Relaxed surfaces of Cu4ZnCdGe2O8 (P2)

Miller indices refer to the conventional cell with roughly a = 6.0 Å, b = 6.3 Å, c = 5.2 Å, beta = 107.0°. A slab's termination, or an adsorbate's site, needn't be the most stable one. Unless it was free, the lattice is the bulk crystal's, which may come from another functional.

A (001) slab (3 Cd, 12 Cu, 6 Ge, 24 O and 3 Zn atoms), relaxed in r2SCAN with the first 16 atoms held:
48
Lattice="5.9996 0 0 0 6.3436 0 0 0 27.8773" pbc="T T F"
O 1.959 3.762 12.107
O 1.952 1.073 12.223
Cu 3.724 1.12 12.713
Ge 0.724 2.395 12.713
Cu 3.724 3.768 12.713
Cd 0.724 5.605 12.713
O 5.496 1.073 13.203
O 5.489 3.762 13.32
O 1.204 2.524 14.574
O 1.17 5.335 14.897
Zn 5.965 0.746 15.172
Cu 2.965 2.543 15.172
Ge 5.965 3.924 15.172
Cu 2.965 5.248 15.172
O 4.761 5.335 15.447
O 4.727 2.524 15.77
O 3.433 3.645 7.216
O 3.591 1.021 7.433
Cd 2.473 5.522 7.636
Cu 5.351 1.086 7.864
Cu 5.191 3.657 7.914
Ge 2.462 2.329 7.977
O 1.161 1.008 8.151
O 1.027 3.717 8.381
O 2.712 2.475 9.788
O 2.674 5.316 9.931
Zn 1.499 0.686 10.235
Ge 1.458 3.933 10.239
Cu 4.468 5.241 10.236
Cu 4.483 2.522 10.35
O 0.265 5.342 10.524
O 0.255 2.516 10.851
O 0.444 3.762 17.005
O 0.463 1.076 17.123
Cu 2.246 1.121 17.548
Cu 2.221 3.783 17.503
Ge 5.233 2.382 17.636
Cd 5.373 5.606 17.723
O 4.007 1.031 18.067
O 3.967 3.795 18.117
O 5.702 2.606 19.449
Cu 1.505 2.575 19.942
Ge 4.204 3.894 19.942
Zn 3.839 0.643 20.047
Cu 1.205 5.17 20.137
O 5.393 5.292 20.06
O 2.993 5.242 20.344
O 3.282 2.474 20.601

A (12-1) slab (4 Cd, 16 Cu, 8 Ge, 32 O and 4 Zn atoms), relaxed in r2SCAN with the first 32 atoms held:
64
Lattice="6.6538 0 0 1.4297 10.9031 0 0 0 23.7562" pbc="T T F"
O 4.025 0.427 9.77
O 6.985 8.411 9.923
O 1.629 5.89 10.204
O 2.862 3.309 10.267
Cu 5.348 7.686 10.449
Cu 4.042 10.351 10.363
Zn 4.633 2.322 10.571
Ge 3.327 5.084 10.622
Ge 2.021 7.777 10.576
Cu 6.654 5.17 10.742
Cd 7.369 10.558 10.653
Cu 1.306 2.539 10.875
O 3.711 6.954 10.965
O 2.629 9.472 11.099
O 5.025 4.428 11.25
O 6.404 1.715 11.407
O 1.413 7.724 12.349
O 2.943 4.805 12.502
O 4.241 2.284 12.784
O 6.904 10.606 12.847
Cu 6.654 6.744 12.943
Cu 1.306 4.08 13.029
Ge 5.939 1.478 13.202
Ge 4.633 4.171 13.156
Cd 3.327 6.952 13.233
Zn 2.021 9.619 13.151
Cu 2.612 1.564 13.322
O 6.323 3.347 13.545
Cu 5.348 9.836 13.455
O 5.241 5.866 13.678
O 0.983 0.822 13.83
O 3.792 9.012 13.987
O 3.047 0.986 7.202
O 1.402 4.147 7.357
O 6.877 7.023 7.501
Cu 1.415 0.267 7.734
O 5.637 9.471 7.694
Cu 6.703 3.097 7.909
Cd 3.189 3.158 7.903
Ge 4.513 0.418 8.028
Zn 1.74 5.84 8.112
Ge 7.239 8.646 8.125
O 7.764 10.471 8.051
Cu 5.321 6.217 8.245
Cu 4.016 8.74 8.214
O 5.203 2.121 8.335
O 2.358 8.03 8.652
O 3.798 5.309 8.804
O 4.053 4.01 14.933
O 5.628 1.217 15.161
Cu 2.63 3.02 15.53
Cu 3.973 0.51 15.619
Ge 0.749 0.603 15.637
O 2.879 7.123 15.62
O 1.679 9.683 15.664
Zn 4.832 6.302 15.764
Ge 3.477 8.877 15.759
Cd 6.129 3.524 15.889
Cu 6.633 8.969 15.935
Cu 1.225 6.357 15.978
O 3.778 10.688 16.162
O 1.164 2.171 16.355
O 5.018 8.245 16.386
O 6.367 5.521 16.521

A (010) slab (2 Cd, 8 Cu, 4 Ge, 16 O and 2 Zn atoms), relaxed in r2SCAN with the first 15 atoms held:
32
Lattice="5.1461 0 0 -1.7688 5.7329 0 0 0 25.582" pbc="T T F"
O 2.632 1.865 10.205
O 0.745 3.868 10.205
Ge -0.884 2.866 10.368
Cu 0 0 11.692
O -0.267 1.797 11.779
O 3.644 3.936 11.779
Cd 1.689 2.866 12.048
Zn -0.884 2.866 13.534
Cu 2.573 0 13.907
O 2.519 1.838 13.86
O 0.858 3.895 13.86
Ge 1.689 2.866 15.182
Cu 0 0 15.33
O 0.052 1.86 15.311
O 3.325 3.873 15.311
Zn -0.884 2.866 7.436
O 2.605 1.864 7.459
O 0.773 3.869 7.459
Cu 2.573 0 7.582
Ge 1.689 2.866 8.75
Cu 0 0 9.026
O 0.075 1.844 8.977
O 3.302 3.889 8.977
Cu 2.573 0 10.213
Cu 2.573 0 16.539
O 2.646 1.855 16.566
O 0.731 3.878 16.566
Ge -0.884 2.866 16.747
Cu 0 0 17.952
O -0.133 1.812 18.099
O 3.511 3.921 18.099
Cd 1.689 2.866 18.409
